Relaxed structures: Fm-3m Al(111) on Fddd RuGa2(010)

3 cells of Al(111) on 1 of RuGa2(010), with [11-2] along [100]; the film is strained by +2.7% and −3.2% in the plane and +0.5% along its normal. The learned potential PET-MAD placed the film on the substrate, for up to three pairs of terminations. DFT then relaxed up to 6 Å on each side of the interface, with the rest of the substrate held and the rest of the film rigid, and the same atoms of each slab alone.

The interface (18 Al, 22 Ga and 11 Ru atoms), relaxed in r2SCAN+rVV10:
51
Lattice="4.7142 0 0 2.3571 4.3342 0 0 0 48" pbc="T T F"
Ga 2.378 4.318 6.611
Ru 1.189 2.159 7.355
Ga 4.732 4.331 7.793
Ga 3.542 2.168 8.448
Ru 2.36 4.332 9.312
Ga 1.183 2.163 9.875
Ga 4.716 4.331 10.608
Ru 3.538 2.166 11.303
Ga 0 0 11.917
Ga 1.179 2.167 12.638
Ru 2.357 0 13.297
Ga 3.536 2.167 13.957
Ga 0 0 14.677
Ru 1.179 2.167 15.337
Ga 2.357 0 15.996
Ga 3.536 2.167 16.717
Ru 0 0 17.376
Ga 1.179 2.167 18.036
Ga 2.357 0 18.756
Ru 3.536 2.167 19.416
Ga 0 0 20.075
Ga 1.179 2.167 20.796
Ru 2.357 0 21.455
Ga 3.536 2.167 22.115
Ga 0 0 22.835
Ru 1.183 2.165 23.517
Ga 4.716 4.328 24.124
Ga 3.538 2.158 24.869
Ru 2.369 4.329 25.521
Ga 5.891 2.174 26.287
Ga 2.339 0.009 26.863
Ru 3.559 2.16 27.651
Ga 7.025 4.292 28.014
Al 5.838 2.149 29.262
Al 3.371 0.792 29.988
Al 3.567 3.549 30.006
Al 5.026 0.871 32.147
Al 2.651 2.301 32.21
Al 5.032 3.727 32.255
Al 1.911 0.872 34.52
Al 4.268 2.317 34.52
Al 6.625 3.761 34.52
Al 3.483 0.872 36.829
Al 5.84 2.317 36.829
Al 3.483 3.761 36.829
Al 5.098 0.868 39.129
Al 2.741 2.312 39.129
Al 5.098 3.757 39.129
Al 1.976 0.861 41.453
Al 4.333 2.306 41.453
Al 6.69 3.751 41.453

The slab of Fddd RuGa2(010) alone (22 Ga and 11 Ru atoms), relaxed in r2SCAN+rVV10:
33
Lattice="4.7142 0 0 2.3571 4.3342 0 0 0 34.56" pbc="T T F"
Ga 2.378 4.318 6.515
Ru 1.189 2.159 7.259
Ga 4.732 4.331 7.697
Ga 3.542 2.168 8.352
Ru 2.36 4.332 9.216
Ga 1.183 2.163 9.779
Ga 4.716 4.331 10.512
Ru 3.538 2.166 11.207
Ga 0 0 11.821
Ga 1.179 2.167 12.542
Ru 2.357 0 13.201
Ga 3.536 2.167 13.861
Ga 0 0 14.581
Ru 1.179 2.167 15.241
Ga 2.357 0 15.9
Ga 3.536 2.167 16.621
Ru 0 0 17.28
Ga 1.179 2.167 17.94
Ga 2.357 0 18.66
Ru 3.536 2.167 19.32
Ga 0 0 19.979
Ga 1.179 2.167 20.699
Ru 2.357 0 21.359
Ga 3.536 2.167 22.018
Ga 0 0 22.739
Ru 1.179 2.167 23.403
Ga 2.357 0 24.057
Ga 3.535 2.167 24.786
Ru 0 0 25.36
Ga 5.892 2.168 26.243
Ga 2.355 0.001 26.835
Ru 3.535 2.167 27.357
Ga 7.068 4.331 28.029

The strained slab of Fm-3m Al(111) alone (18 Al atoms), relaxed in r2SCAN+rVV10:
18
Lattice="4.7142 0 0 2.3571 4.3342 0 0 0 25.6" pbc="T T F"
Al 3.436 0.841 6.989
Al 5.793 2.285 6.989
Al 3.436 3.73 6.989
Al 5.04 0.834 9.315
Al 2.683 2.279 9.315
Al 5.04 3.724 9.315
Al 1.935 0.831 11.645
Al 4.292 2.276 11.645
Al 6.649 3.721 11.645
Al 3.506 0.831 13.954
Al 5.863 2.276 13.954
Al 3.506 3.721 13.954
Al 5.121 0.827 16.254
Al 2.764 2.271 16.254
Al 5.121 3.716 16.254
Al 2 0.82 18.578
Al 4.357 2.265 18.578
Al 6.714 3.71 18.578
